Relaxed structures: ZnInAlTe4

In ZnInAlTe4, one In atom in 8 was replaced by Tl or Pb. All runs used one cell of 56 atoms, in which the atoms and the lattice relaxed.

ZnInAlTe4 (I-4), relaxed in PBEsol:
{"group": "I-4", "cell": {"a": 6.105, "c": 11.843}, "sites": [["Al", "2d", 0, 0.5, 0.75], ["In", "2b", 0, 0, 0.5], ["Te", "8g", 0.2235, 0.7467, 0.1394], ["Zn", "2a", 0, 0, 0]]}

Tl substituting for In in ZnInAlTe4 (I-4), 1 in 8, relaxed in r2SCAN:
{"group": "I-4", "cell": {"a": 12.408, "c": 23.976}, "sites": [["Al", "8g", 0.0003, 0.7503, 0.125], ["Al", "8g", 0.001, 0.2508, 0.6252], ["In", "2a", 0, 0, 0], ["In", "4f", 0, 0.5, 0.0001], ["In", "8g", 0.2495, 0.7501, 0.7499], ["Te", "8g", 0.1147, 0.6242, 0.8183], ["Te", "8g", 0.1157, 0.1237, 0.8183], ["Te", "8g", 0.1162, 0.1229, 0.3186], ["Te", "8g", 0.1162, 0.6232, 0.3183], ["Te", "8g", 0.126, 0.8662, 0.9314], ["Te", "8g", 0.1266, 0.3656, 0.4316], ["Te", "8g", 0.1269, 0.3661, 0.9318], ["Te", "8g", 0.1281, 0.8622, 0.4299], ["Tl", "2b", 0, 0, 0.5], ["Zn", "2c", 0, 0.5, 0.25], ["Zn", "2d", 0, 0.5, 0.75], ["Zn", "4e", 0, 0, 0.2502], ["Zn", "8g", 0.2494, 0.7501, 0.9997]]}

Tl substituting for In in ZnInAlTe4 (I-4), 1 in 8, relaxed in PBEsol:
{"group": "I-4", "cell": {"a": 12.224, "c": 23.683}, "sites": [["Al", "8g", 0.0004, 0.7503, 0.125], ["Al", "8g", 0.0011, 0.2507, 0.6252], ["In", "2a", 0, 0, 0], ["In", "4f", 0, 0.5, 0.0001], ["In", "8g", 0.2495, 0.75, 0.75], ["Te", "8g", 0.1108, 0.6272, 0.8196], ["Te", "8g", 0.1118, 0.1267, 0.8195], ["Te", "8g", 0.1124, 0.6263, 0.3196], ["Te", "8g", 0.1124, 0.1259, 0.3199], ["Te", "8g", 0.123, 0.8623, 0.9302], ["Te", "8g", 0.1236, 0.3617, 0.4304], ["Te", "8g", 0.124, 0.3623, 0.9305], ["Te", "8g", 0.1249, 0.8584, 0.4286], ["Tl", "2b", 0, 0, 0.5], ["Zn", "2c", 0, 0.5, 0.25], ["Zn", "2d", 0, 0.5, 0.75], ["Zn", "4e", 0, 0, 0.2501], ["Zn", "8g", 0.2496, 0.7501, 0.9997]]}

Pb substituting for In in ZnInAlTe4 (I-4), 1 in 8, spin-polarized, relaxed in r2SCAN:
{"group": "I-4", "cell": {"a": 12.441, "c": 23.987}, "sites": [["Al", "8g", 0.0008, 0.7505, 0.1251], ["Al", "8g", 0.0026, 0.2531, 0.6258], ["In", "2a", 0, 0, 0], ["In", "4f", 0, 0.5, 0.0002], ["In", "8g", 0.2489, 0.7501, 0.75], ["Pb", "2b", 0, 0, 0.5], ["Te", "8g", 0.1127, 0.6253, 0.8179], ["Te", "8g", 0.116, 0.1236, 0.8178], ["Te", "8g", 0.117, 0.6225, 0.318], ["Te", "8g", 0.1176, 0.1215, 0.3188], ["Te", "8g", 0.1256, 0.8673, 0.9313], ["Te", "8g", 0.1271, 0.3657, 0.4318], ["Te", "8g", 0.1274, 0.3669, 0.9321], ["Te", "8g", 0.1331, 0.8568, 0.427], ["Zn", "2c", 0, 0.5, 0.25], ["Zn", "2d", 0, 0.5, 0.75], ["Zn", "4e", 0, 0, 0.2504], ["Zn", "8g", 0.2479, 0.7513, 0.9995]]}

Pb substituting for In in ZnInAlTe4 (I-4), 1 in 8, spin-polarized, relaxed in PBEsol:
{"group": "I-4", "cell": {"a": 12.251, "c": 23.696}, "sites": [["Al", "8g", 0.0006, 0.7505, 0.1249], ["Al", "8g", 0.0027, 0.2528, 0.6258], ["In", "2a", 0, 0, 0], ["In", "4f", 0, 0.5, 0.0002], ["In", "8g", 0.249, 0.75, 0.75], ["Pb", "2b", 0, 0, 0.5], ["Te", "8g", 0.1088, 0.6283, 0.8192], ["Te", "8g", 0.1122, 0.1265, 0.8192], ["Te", "8g", 0.113, 0.6256, 0.3194], ["Te", "8g", 0.1137, 0.1245, 0.32], ["Te", "8g", 0.1227, 0.8631, 0.9301], ["Te", "8g", 0.124, 0.3618, 0.4305], ["Te", "8g", 0.1245, 0.363, 0.9307], ["Te", "8g", 0.1295, 0.853, 0.4256], ["Zn", "2c", 0, 0.5, 0.25], ["Zn", "2d", 0, 0.5, 0.75], ["Zn", "4e", 0, 0, 0.2503], ["Zn", "8g", 0.2485, 0.751, 0.9996]]}
